Relaxed structures from a DFT study of Ta(HBr)NBr2 adsorbed on N-terminated ε-TaN(10-11)

They can include metastable forms and reference structures, such as a clean host or a free molecule. Learned potentials proposed many of the starting structures, and made any amorphous part.

A slab (Br3HN49Ta49), relaxed in rev-vdW-DF2 with the first 56 atoms held:
102
Lattice="10.7408 0 0 0 10.4199 0 0 0 27.5" pbc="T T F"
N 3.712 1.023 6
N 9.083 3.628 6
N 3.712 6.233 6
N 9.083 8.838 6
Ta 5.541 0 6.553
Ta 0.17 2.605 6.553
Ta 5.541 5.21 6.553
Ta 0.17 7.815 6.553
Ta 2.224 0 6.961
N 7.594 0.559 6.961
Ta 7.594 2.605 6.961
N 2.224 3.164 6.961
Ta 2.224 5.21 6.961
N 7.594 5.769 6.961
Ta 7.594 7.815 6.961
N 2.224 8.374 6.961
Ta 9.648 0 7.369
Ta 4.277 2.605 7.369
Ta 9.648 5.21 7.369
Ta 4.277 7.815 7.369
N 0.735 1.023 7.922
N 6.106 3.628 7.922
N 0.735 6.233 7.922
N 6.106 8.838 7.922
N 5.292 1.023 8.447
N 10.662 3.628 8.447
N 5.292 6.233 8.447
N 10.662 8.838 8.447
Ta 7.12 0 9
Ta 1.75 2.605 9
Ta 7.12 5.21 9
Ta 1.75 7.815 9
Ta 3.803 0 9.408
N 9.174 0.559 9.408
Ta 9.174 2.605 9.408
N 3.803 3.164 9.408
Ta 3.803 5.21 9.408
N 9.174 5.769 9.408
Ta 9.174 7.815 9.408
N 3.803 8.374 9.408
Ta 0.486 0 9.816
Ta 5.857 2.605 9.816
Ta 0.486 5.21 9.816
Ta 5.857 7.815 9.816
N 2.315 1.023 10.369
N 7.685 3.628 10.369
N 2.315 6.233 10.369
N 7.685 8.838 10.369
N 6.872 1.023 10.894
N 1.501 3.628 10.894
N 6.872 6.233 10.894
N 1.501 8.838 10.894
Ta 8.7 0 11.447
Ta 3.33 2.605 11.447
Ta 8.7 5.21 11.447
Ta 3.33 7.815 11.447
Ta 0.029 2.585 11.848
N 0.004 5.76 11.843
N 0.02 0.543 11.853
N 5.384 3.152 11.85
Ta 5.402 5.194 11.86
Ta 0.008 7.806 11.858
N 5.378 8.381 11.85
Ta 5.395 10.418 11.86
Ta 2.078 0.008 12.271
Ta 7.442 2.599 12.264
Ta 2.061 5.204 12.264
Ta 7.427 7.811 12.29
N 3.905 1.019 12.803
N 9.283 3.62 12.778
N 3.893 6.226 12.785
N 9.257 8.84 12.808
N 8.435 0.999 13.324
N 3.055 3.614 13.338
N 8.441 6.197 13.409
N 3.012 8.816 13.363
Ta 4.981 2.618 13.927
Ta 10.366 5.187 13.898
Ta 4.879 7.814 13.883
Ta 10.372 10.414 13.915
Ta 1.465 7.775 14.25
Ta 6.909 0.056 14.323
N 1.651 0.594 14.322
Ta 1.508 2.603 14.269
N 7.031 3.155 14.321
Ta 6.896 5.149 14.282
N 1.633 5.758 14.333
N 6.929 8.423 14.317
Ta 9.111 2.613 14.579
Ta 3.733 5.232 14.587
Ta 3.719 0.043 14.656
Ta 9.02 7.85 14.703
N 5.387 1.038 15.145
N 0.016 8.778 15.145
N 0.006 3.582 15.156
N 5.407 6.204 15.293
N 4.559 8.848 15.805
Ta 6.272 7.743 16.266
H 3.8 8.484 16.409
Br 8.403 6.003 16.703
Br 8.036 9.661 16.889
Br 5.425 7.413 18.613

A slab (Br3HN49Ta49), relaxed in rev-vdW-DF2 with the first 56 atoms held:
102
Lattice="10.7408 0 0 0 10.4199 0 0 0 27.5" pbc="T T F"
N 3.712 1.023 6
N 9.083 3.628 6
N 3.712 6.233 6
N 9.083 8.838 6
Ta 5.541 0 6.553
Ta 0.17 2.605 6.553
Ta 5.541 5.21 6.553
Ta 0.17 7.815 6.553
Ta 2.224 0 6.961
N 7.594 0.559 6.961
Ta 7.594 2.605 6.961
N 2.224 3.164 6.961
Ta 2.224 5.21 6.961
N 7.594 5.769 6.961
Ta 7.594 7.815 6.961
N 2.224 8.374 6.961
Ta 9.648 0 7.369
Ta 4.277 2.605 7.369
Ta 9.648 5.21 7.369
Ta 4.277 7.815 7.369
N 0.735 1.023 7.922
N 6.106 3.628 7.922
N 0.735 6.233 7.922
N 6.106 8.838 7.922
N 5.292 1.023 8.447
N 10.662 3.628 8.447
N 5.292 6.233 8.447
N 10.662 8.838 8.447
Ta 7.12 0 9
Ta 1.75 2.605 9
Ta 7.12 5.21 9
Ta 1.75 7.815 9
Ta 3.803 0 9.408
N 9.174 0.559 9.408
Ta 9.174 2.605 9.408
N 3.803 3.164 9.408
Ta 3.803 5.21 9.408
N 9.174 5.769 9.408
Ta 9.174 7.815 9.408
N 3.803 8.374 9.408
Ta 0.486 0 9.816
Ta 5.857 2.605 9.816
Ta 0.486 5.21 9.816
Ta 5.857 7.815 9.816
N 2.315 1.023 10.369
N 7.685 3.628 10.369
N 2.315 6.233 10.369
N 7.685 8.838 10.369
N 6.872 1.023 10.894
N 1.501 3.628 10.894
N 6.872 6.233 10.894
N 1.501 8.838 10.894
Ta 8.7 0 11.447
Ta 3.33 2.605 11.447
Ta 8.7 5.21 11.447
Ta 3.33 7.815 11.447
N 0.01 0.568 11.84
Ta 0.01 2.607 11.85
N 5.387 3.149 11.863
Ta 5.395 5.192 11.851
N 0.006 5.755 11.854
Ta 0.023 7.797 11.86
N 5.381 8.373 11.86
Ta 5.377 10.417 11.859
Ta 2.064 0.007 12.259
Ta 7.437 2.604 12.277
Ta 2.069 5.2 12.255
Ta 7.447 7.817 12.276
N 3.89 1.024 12.814
N 9.258 3.622 12.803
N 3.909 6.226 12.787
N 9.288 8.842 12.822
N 3.058 3.619 13.311
N 8.389 0.98 13.378
N 8.406 6.213 13.357
N 3.053 8.819 13.354
Ta 10.331 0.023 13.881
Ta 4.971 2.605 13.939
Ta 10.323 5.202 13.929
Ta 4.965 7.826 13.935
N 1.585 0.646 14.224
Ta 1.513 2.651 14.243
Ta 1.567 7.726 14.226
N 6.992 3.182 14.336
Ta 6.873 5.199 14.275
N 1.637 5.729 14.317
N 6.966 8.429 14.277
Ta 6.802 10.408 14.261
Ta 3.73 5.243 14.591
Ta 3.647 0.043 14.68
Ta 9.058 2.611 14.667
Ta 9.084 7.819 14.674
N 0.019 3.589 15.141
N 5.318 0.962 15.182
N 5.38 6.192 15.156
N 0.135 8.757 15.185
N 9.706 0.975 15.82
Ta 10.208 9.857 16.712
Br 2.12 10.122 17.17
Br 8.432 8.028 17.282
Br 9.978 0.241 19.317
H 0.524 0.896 19.564

A slab (Br3HN49Ta49), relaxed in rev-vdW-DF2 with the first 56 atoms held:
102
Lattice="10.7408 0 0 0 10.4199 0 0 0 27.5" pbc="T T F"
N 3.712 1.023 6
N 9.083 3.628 6
N 3.712 6.233 6
N 9.083 8.838 6
Ta 5.541 0 6.553
Ta 0.17 2.605 6.553
Ta 5.541 5.21 6.553
Ta 0.17 7.815 6.553
Ta 2.224 0 6.961
N 7.594 0.559 6.961
Ta 7.594 2.605 6.961
N 2.224 3.164 6.961
Ta 2.224 5.21 6.961
N 7.594 5.769 6.961
Ta 7.594 7.815 6.961
N 2.224 8.374 6.961
Ta 9.648 0 7.369
Ta 4.277 2.605 7.369
Ta 9.648 5.21 7.369
Ta 4.277 7.815 7.369
N 0.735 1.023 7.922
N 6.106 3.628 7.922
N 0.735 6.233 7.922
N 6.106 8.838 7.922
N 5.292 1.023 8.447
N 10.662 3.628 8.447
N 5.292 6.233 8.447
N 10.662 8.838 8.447
Ta 7.12 0 9
Ta 1.75 2.605 9
Ta 7.12 5.21 9
Ta 1.75 7.815 9
Ta 3.803 0 9.408
N 9.174 0.559 9.408
Ta 9.174 2.605 9.408
N 3.803 3.164 9.408
Ta 3.803 5.21 9.408
N 9.174 5.769 9.408
Ta 9.174 7.815 9.408
N 3.803 8.374 9.408
Ta 0.486 0 9.816
Ta 5.857 2.605 9.816
Ta 0.486 5.21 9.816
Ta 5.857 7.815 9.816
N 2.315 1.023 10.369
N 7.685 3.628 10.369
N 2.315 6.233 10.369
N 7.685 8.838 10.369
N 6.872 1.023 10.894
N 1.501 3.628 10.894
N 6.872 6.233 10.894
N 1.501 8.838 10.894
Ta 8.7 0 11.447
Ta 3.33 2.605 11.447
Ta 8.7 5.21 11.447
Ta 3.33 7.815 11.447
N 0.008 0.566 11.85
Ta 5.399 5.19 11.847
N 5.374 8.365 11.842
Ta 0.025 2.604 11.86
N 5.39 3.148 11.853
N 0.014 5.757 11.85
Ta 0.032 7.799 11.86
Ta 5.378 10.412 11.858
Ta 7.448 2.613 12.271
Ta 2.071 5.204 12.264
Ta 7.432 7.809 12.264
Ta 2.057 10.416 12.289
N 3.886 1.024 12.809
N 9.275 3.624 12.803
N 3.912 6.225 12.778
N 9.263 8.83 12.785
N 3.065 3.604 13.325
N 8.426 6.219 13.337
N 8.382 1.001 13.363
N 3.07 8.802 13.409
Ta 10.249 -0.001 13.882
Ta 5.002 2.599 13.914
Ta 10.352 5.223 13.927
Ta 4.996 7.792 13.897
Ta 6.836 10.38 14.249
N 1.558 0.608 14.317
Ta 1.539 2.661 14.322
N 7.021 3.199 14.322
Ta 6.879 5.209 14.269
N 1.661 5.761 14.321
Ta 1.525 7.754 14.283
N 7.003 8.363 14.333
Ta 3.741 5.218 14.579
Ta 9.103 7.838 14.587
Ta 3.649 0.035 14.704
Ta 9.089 2.648 14.656
N 5.387 0.963 15.145
N 0.017 3.643 15.144
N 5.376 6.188 15.156
N 0.035 8.809 15.294
N 9.93 1.035 15.804
Ta 0.9 10.349 16.266
H 9.167 0.668 16.402
Br 3.023 8.604 16.704
Br 2.67 1.841 16.886
Br 0.043 10.022 18.609

A slab (Br3HN49Ta49), relaxed in rev-vdW-DF2 with the first 56 atoms held:
102
Lattice="10.7408 0 0 0 10.4199 0 0 0 27.5" pbc="T T F"
N 3.712 1.023 6
N 9.083 3.628 6
N 3.712 6.233 6
N 9.083 8.838 6
Ta 5.541 0 6.553
Ta 0.17 2.605 6.553
Ta 5.541 5.21 6.553
Ta 0.17 7.815 6.553
Ta 2.224 0 6.961
N 7.594 0.559 6.961
Ta 7.594 2.605 6.961
N 2.224 3.164 6.961
Ta 2.224 5.21 6.961
N 7.594 5.769 6.961
Ta 7.594 7.815 6.961
N 2.224 8.374 6.961
Ta 9.648 0 7.369
Ta 4.277 2.605 7.369
Ta 9.648 5.21 7.369
Ta 4.277 7.815 7.369
N 0.735 1.023 7.922
N 6.106 3.628 7.922
N 0.735 6.233 7.922
N 6.106 8.838 7.922
N 5.292 1.023 8.447
N 10.662 3.628 8.447
N 5.292 6.233 8.447
N 10.662 8.838 8.447
Ta 7.12 0 9
Ta 1.75 2.605 9
Ta 7.12 5.21 9
Ta 1.75 7.815 9
Ta 3.803 0 9.408
N 9.174 0.559 9.408
Ta 9.174 2.605 9.408
N 3.803 3.164 9.408
Ta 3.803 5.21 9.408
N 9.174 5.769 9.408
Ta 9.174 7.815 9.408
N 3.803 8.374 9.408
Ta 0.486 0 9.816
Ta 5.857 2.605 9.816
Ta 0.486 5.21 9.816
Ta 5.857 7.815 9.816
N 2.315 1.023 10.369
N 7.685 3.628 10.369
N 2.315 6.233 10.369
N 7.685 8.838 10.369
N 6.872 1.023 10.894
N 1.501 3.628 10.894
N 6.872 6.233 10.894
N 1.501 8.838 10.894
Ta 8.7 0 11.447
Ta 3.33 2.605 11.447
Ta 8.7 5.21 11.447
Ta 3.33 7.815 11.447
N 0.01 0.566 11.845
Ta 5.397 5.19 11.848
N 0.015 5.76 11.847
N 5.376 8.364 11.843
Ta 0.023 2.607 11.868
N 5.39 3.149 11.86
Ta 0.029 7.801 11.861
Ta 5.382 10.411 11.863
Ta 7.448 2.618 12.276
Ta 2.073 5.205 12.264
Ta 7.434 7.808 12.263
Ta 2.06 10.413 12.288
N 3.89 1.023 12.808
N 9.266 3.636 12.803
N 3.911 6.224 12.78
N 9.26 8.835 12.781
N 3.056 3.6 13.332
N 8.42 6.217 13.335
N 8.393 1.004 13.358
N 3.058 8.786 13.4
Ta 10.256 0.01 13.874
Ta 5.003 2.61 13.928
Ta 10.346 5.238 13.919
Ta 4.999 7.801 13.903
N 1.621 0.596 14.338
Ta 1.517 2.672 14.335
N 7.012 3.203 14.332
Ta 6.873 5.209 14.272
N 1.657 5.77 14.318
Ta 1.495 7.759 14.29
N 7.015 8.371 14.33
Ta 6.847 10.381 14.25
Ta 3.744 5.217 14.578
Ta 9.115 7.835 14.582
Ta 9.103 2.618 14.673
Ta 3.736 10.402 14.667
N 0 3.675 15.144
N 5.385 0.961 15.161
N 5.375 6.195 15.163
N 0.015 8.825 15.314
N 9.935 1.077 15.748
Ta 0.809 0.093 16.19
Br 2.942 8.798 16.801
Br 2.323 2.05 17.073
Br 10.271 9.996 18.672
H 0.515 9.194 19.359

A slab (Br3HN49Ta49), relaxed in rev-vdW-DF2 with the first 56 atoms held:
102
Lattice="10.7408 0 0 0 10.4199 0 0 0 27.5" pbc="T T F"
N 3.712 1.023 6
N 9.083 3.628 6
N 3.712 6.233 6
N 9.083 8.838 6
Ta 5.541 0 6.553
Ta 0.17 2.605 6.553
Ta 5.541 5.21 6.553
Ta 0.17 7.815 6.553
Ta 2.224 0 6.961
N 7.594 0.559 6.961
Ta 7.594 2.605 6.961
N 2.224 3.164 6.961
Ta 2.224 5.21 6.961
N 7.594 5.769 6.961
Ta 7.594 7.815 6.961
N 2.224 8.374 6.961
Ta 9.648 0 7.369
Ta 4.277 2.605 7.369
Ta 9.648 5.21 7.369
Ta 4.277 7.815 7.369
N 0.735 1.023 7.922
N 6.106 3.628 7.922
N 0.735 6.233 7.922
N 6.106 8.838 7.922
N 5.292 1.023 8.447
N 10.662 3.628 8.447
N 5.292 6.233 8.447
N 10.662 8.838 8.447
Ta 7.12 0 9
Ta 1.75 2.605 9
Ta 7.12 5.21 9
Ta 1.75 7.815 9
Ta 3.803 0 9.408
N 9.174 0.559 9.408
Ta 9.174 2.605 9.408
N 3.803 3.164 9.408
Ta 3.803 5.21 9.408
N 9.174 5.769 9.408
Ta 9.174 7.815 9.408
N 3.803 8.374 9.408
Ta 0.486 0 9.816
Ta 5.857 2.605 9.816
Ta 0.486 5.21 9.816
Ta 5.857 7.815 9.816
N 2.315 1.023 10.369
N 7.685 3.628 10.369
N 2.315 6.233 10.369
N 7.685 8.838 10.369
N 6.872 1.023 10.894
N 1.501 3.628 10.894
N 6.872 6.233 10.894
N 1.501 8.838 10.894
Ta 8.7 0 11.447
Ta 3.33 2.605 11.447
Ta 8.7 5.21 11.447
Ta 3.33 7.815 11.447
N 5.379 8.374 11.841
N 0.016 0.543 11.861
Ta 0.022 2.587 11.853
N 5.395 3.165 11.854
Ta 5.394 5.203 11.855
N 0.009 5.761 11.851
Ta 0.011 7.804 11.857
Ta 5.39 10.415 11.862
Ta 2.084 0.015 12.278
Ta 7.461 2.608 12.265
Ta 2.058 5.202 12.261
Ta 7.436 7.796 12.283
N 3.902 1.036 12.806
N 9.287 3.626 12.791
N 3.884 6.218 12.784
N 9.256 8.825 12.823
N 8.418 0.99 13.348
N 3.059 3.615 13.33
N 8.439 6.209 13.356
N 3.022 8.815 13.357
Ta 4.995 2.638 13.921
Ta 10.35 5.192 13.927
Ta 4.893 7.806 13.867
Ta 10.375 10.416 13.925
Ta 6.862 0.004 14.248
Ta 1.469 7.769 14.245
N 1.655 0.604 14.328
Ta 1.507 2.606 14.264
N 7.026 3.21 14.284
Ta 6.911 5.201 14.279
N 1.624 5.753 14.332
N 6.939 8.379 14.337
Ta 3.708 5.219 14.593
Ta 3.755 0.001 14.663
Ta 9.105 2.604 14.654
Ta 9.057 7.812 14.701
N 5.418 1.044 15.112
N 0.036 8.782 15.128
N 0.016 3.562 15.156
N 5.39 6.191 15.256
N 4.653 8.889 15.722
Ta 6.094 7.741 16.313
Br 8.42 1.884 17.241
H 8.506 0.39 17.263
Br 8.452 8.574 17.273
Br 5.425 6.978 18.583
